Relaxed surfaces of PtSe4 (P21/c)

Miller indices refer to the conventional cell with roughly a = 7.0 Å, b = 5.0 Å, c = 6.9 Å, beta = 93.3°. A slab's termination, or an adsorbate's site, needn't be the most stable one. Unless it was free, the lattice is the bulk crystal's, which may come from another functional.

A (100) slab (4 Pt and 16 Se atoms), relaxed in RPBE:
20
Lattice="4.9801 0 0 0 6.8947 0 0 0 24.6795" pbc="T T F"
Se 1.62 0.134 5.968
Se 0.87 3.582 5.968
Se 3.485 1.533 6.539
Se 3.985 4.98 6.539
Pt 2.49 3.421 7.917
Pt 0 6.868 7.917
Se 0.995 1.861 9.296
Se 1.495 5.309 9.296
Se 4.11 3.259 9.868
Se 3.36 6.707 9.868
Se 0.87 2.987 14.811
Se 1.62 6.434 14.811
Se 3.485 0.938 15.384
Se 3.985 4.385 15.384
Pt 2.49 2.826 16.762
Pt 0 6.273 16.762
Se 0.995 1.266 18.141
Se 1.495 4.714 18.141
Se 4.11 2.665 18.712
Se 3.36 6.112 18.712

A (100) slab with OH added as an adsorbate (1 H, 1 O, 8 Pt and 32 Se atoms), relaxed in RPBE with the first 20 atoms held:
42
Lattice="4.9801 6.8947 0 -4.9801 6.8947 0 0 0 24.6795" pbc="T T F"
Se 0.87 3.582 4.718
Se -3.36 7.029 4.718
Se 1.62 7.029 4.718
Se 0.87 10.477 4.718
Se -0.995 4.98 5.289
Se -1.495 8.427 5.289
Se 3.485 8.427 5.289
Se -0.995 11.875 5.289
Pt 0 6.868 6.667
Pt -2.49 10.316 6.667
Pt 2.49 10.316 6.667
Pt 0 13.763 6.667
Se 0.995 1.861 8.046
Se -3.485 5.309 8.046
Se 1.495 5.309 8.046
Se 0.995 8.756 8.046
Se -0.87 3.259 8.618
Se -1.62 6.707 8.618
Se 3.36 6.707 8.618
Se -0.87 10.154 8.618
Se 0.928 2.915 13.545
Se -3.26 6.393 13.572
Se 1.704 6.406 13.607
Se 0.957 9.859 13.565
Se -0.951 1.531 14.142
Se -1.401 4.965 14.145
Se 3.578 4.971 14.12
Se -0.893 8.4 14.075
Pt 0.063 6.522 15.542
Pt -2.39 9.937 15.459
Pt 2.56 9.994 15.54
Pt 0.104 13.434 15.522
Se 1.024 4.548 16.875
Se -3.374 8.091 16.852
Se 1.125 11.573 16.917
Se 1.405 8.216 16.963
Se 3.397 6.521 17.388
Se -0.703 9.994 17.379
Se -1.565 6.685 17.49
Se -0.887 3.331 17.556
H -0.59 1.214 18.727
O 4.115 7.183 18.93

A (100) slab with OH added as an adsorbate (1 H, 1 O, 8 Pt and 32 Se atoms), relaxed in RPBE with the first 20 atoms held:
42
Lattice="4.9801 6.8947 0 -4.9801 6.8947 0 0 0 24.6795" pbc="T T F"
Se 0.87 3.582 4.718
Se -3.36 7.029 4.718
Se 1.62 7.029 4.718
Se 0.87 10.477 4.718
Se -0.995 4.98 5.289
Se -1.495 8.427 5.289
Se 3.485 8.427 5.289
Se -0.995 11.875 5.289
Pt 0 6.868 6.667
Pt -2.49 10.316 6.667
Pt 2.49 10.316 6.667
Pt 0 13.763 6.667
Se 0.995 1.861 8.046
Se -3.485 5.309 8.046
Se 1.495 5.309 8.046
Se 0.995 8.756 8.046
Se -0.87 3.259 8.618
Se -1.62 6.707 8.618
Se 3.36 6.707 8.618
Se -0.87 10.154 8.618
Se 1.05 2.147 13.444
Se -3.135 5.539 13.381
Se 1.825 5.593 13.387
Se 1.041 9.031 13.408
Se -1.3 11.017 13.891
Se -1.248 4.142 13.967
Se -0.818 7.578 13.956
Se 4.153 7.587 13.951
Pt 0.182 12.558 15.29
Pt 0.212 5.721 15.359
Pt -2.266 9.147 15.355
Pt 2.656 9.167 15.362
Se -3.224 7.173 16.692
Se 1.19 10.734 16.714
Se 1.428 3.98 16.791
Se 1.593 7.33 16.757
Se -0.603 2.226 17.176
Se 3.463 5.723 17.196
Se -1.368 5.855 17.334
Se -0.623 9.264 17.292
O -1.303 2.888 18.764
H -1.325 2.109 19.353

A (100) slab (8 Pt and 32 Se atoms), relaxed in RPBE with the first 20 atoms held:
40
Lattice="4.9801 6.8947 0 -4.9801 6.8947 0 0 0 24.6795" pbc="T T F"
Se 0.87 3.582 4.718
Se -3.36 7.029 4.718
Se 1.62 7.029 4.718
Se 0.87 10.477 4.718
Se -0.995 4.98 5.289
Se -1.495 8.427 5.289
Se 3.485 8.427 5.289
Se -0.995 11.875 5.289
Pt 0 6.868 6.667
Pt -2.49 10.316 6.667
Pt 2.49 10.316 6.667
Pt 0 13.763 6.667
Se 0.995 1.861 8.046
Se -3.485 5.309 8.046
Se 1.495 5.309 8.046
Se 0.995 8.756 8.046
Se -0.87 3.259 8.618
Se -1.62 6.707 8.618
Se 3.36 6.707 8.618
Se -0.87 10.154 8.618
Se 0.689 2.449 13.553
Se -3.543 5.894 13.552
Se 1.439 5.894 13.551
Se 0.689 9.342 13.551
Se -1.674 4.494 14.121
Se -1.179 7.942 14.122
Se 3.802 7.941 14.123
Se -1.673 11.388 14.124
Pt -0.181 6.055 15.5
Pt -2.671 9.503 15.502
Pt 2.308 9.503 15.5
Pt -0.181 12.95 15.503
Se 0.815 4.169 16.879
Se -3.668 7.616 16.881
Se 1.311 7.617 16.879
Se 0.816 11.064 16.881
Se -1.052 2.767 17.449
Se -1.799 6.215 17.45
Se 3.179 6.217 17.451
Se -1.054 9.665 17.453

A (100) slab with O2H added as an adsorbate (1 H, 2 O, 8 Pt and 32 Se atoms), relaxed in RPBE with the first 20 atoms held:
43
Lattice="4.9801 6.8947 0 -4.9801 6.8947 0 0 0 24.6795" pbc="T T F"
Se 0.87 3.582 4.718
Se -3.36 7.029 4.718
Se 1.62 7.029 4.718
Se 0.87 10.477 4.718
Se -0.995 4.98 5.289
Se -1.495 8.427 5.289
Se 3.485 8.427 5.289
Se -0.995 11.875 5.289
Pt 0 6.868 6.667
Pt -2.49 10.316 6.667
Pt 2.49 10.316 6.667
Pt 0 13.763 6.667
Se 0.995 1.861 8.046
Se -3.485 5.309 8.046
Se 1.495 5.309 8.046
Se 0.995 8.756 8.046
Se -0.87 3.259 8.618
Se -1.62 6.707 8.618
Se 3.36 6.707 8.618
Se -0.87 10.154 8.618
Se 0.885 2.845 13.582
Se 1.685 6.25 13.553
Se -3.325 6.304 13.56
Se 0.883 9.743 13.601
Se -1.464 4.831 14.044
Se -0.978 1.389 14.117
Se -0.998 8.305 14.131
Se -1.417 11.741 14.154
Pt 0.009 6.37 15.451
Pt 2.552 9.858 15.506
Pt 0.044 13.327 15.535
Pt -2.489 9.874 15.55
Se 1.573 7.899 16.836
Se 1.015 4.551 16.882
Se -3.557 8.038 16.94
Se 1.286 11.591 16.952
Se -0.789 3.067 17.45
Se -1.693 6.403 17.356
Se -0.815 9.866 17.424
Se 3.432 6.589 17.505
O -1.5 10.733 18.97
O -1.733 9.745 20.038
H -0.892 9.814 20.534

A (100) slab with O2H added as an adsorbate (1 H, 2 O, 8 Pt and 32 Se atoms), relaxed in RPBE with the first 20 atoms held:
43
Lattice="4.9801 6.8947 0 -4.9801 6.8947 0 0 0 24.6795" pbc="T T F"
Se 0.87 3.582 4.718
Se -3.36 7.029 4.718
Se 1.62 7.029 4.718
Se 0.87 10.477 4.718
Se -0.995 4.98 5.289
Se -1.495 8.427 5.289
Se 3.485 8.427 5.289
Se -0.995 11.875 5.289
Pt 0 6.868 6.667
Pt -2.49 10.316 6.667
Pt 2.49 10.316 6.667
Pt 0 13.763 6.667
Se 0.995 1.861 8.046
Se -3.485 5.309 8.046
Se 1.495 5.309 8.046
Se 0.995 8.756 8.046
Se -0.87 3.259 8.618
Se -1.62 6.707 8.618
Se 3.36 6.707 8.618
Se -0.87 10.154 8.618
Se 0.482 2.693 13.356
Se -3.618 6.225 13.546
Se 1.36 6.157 13.495
Se 0.631 9.671 13.528
Se -1.752 4.807 14.096
Se 3.236 4.789 14.115
Se 3.691 8.234 14.087
Se -1.247 8.268 14.119
Pt -2.744 9.811 15.424
Pt -0.228 6.361 15.457
Pt 2.245 9.821 15.486
Pt -0.247 13.265 15.495
Se 0.793 4.453 16.791
Se -3.682 7.945 16.83
Se 1.269 7.918 16.841
Se 0.783 11.401 16.898
Se -1.086 3.077 17.403
Se -1.83 6.518 17.405
Se 3.142 6.577 17.447
Se -1.044 10.01 17.695
O -0.121 9.778 19.467
O -0.348 10.884 20.378
H -1.104 10.547 20.9
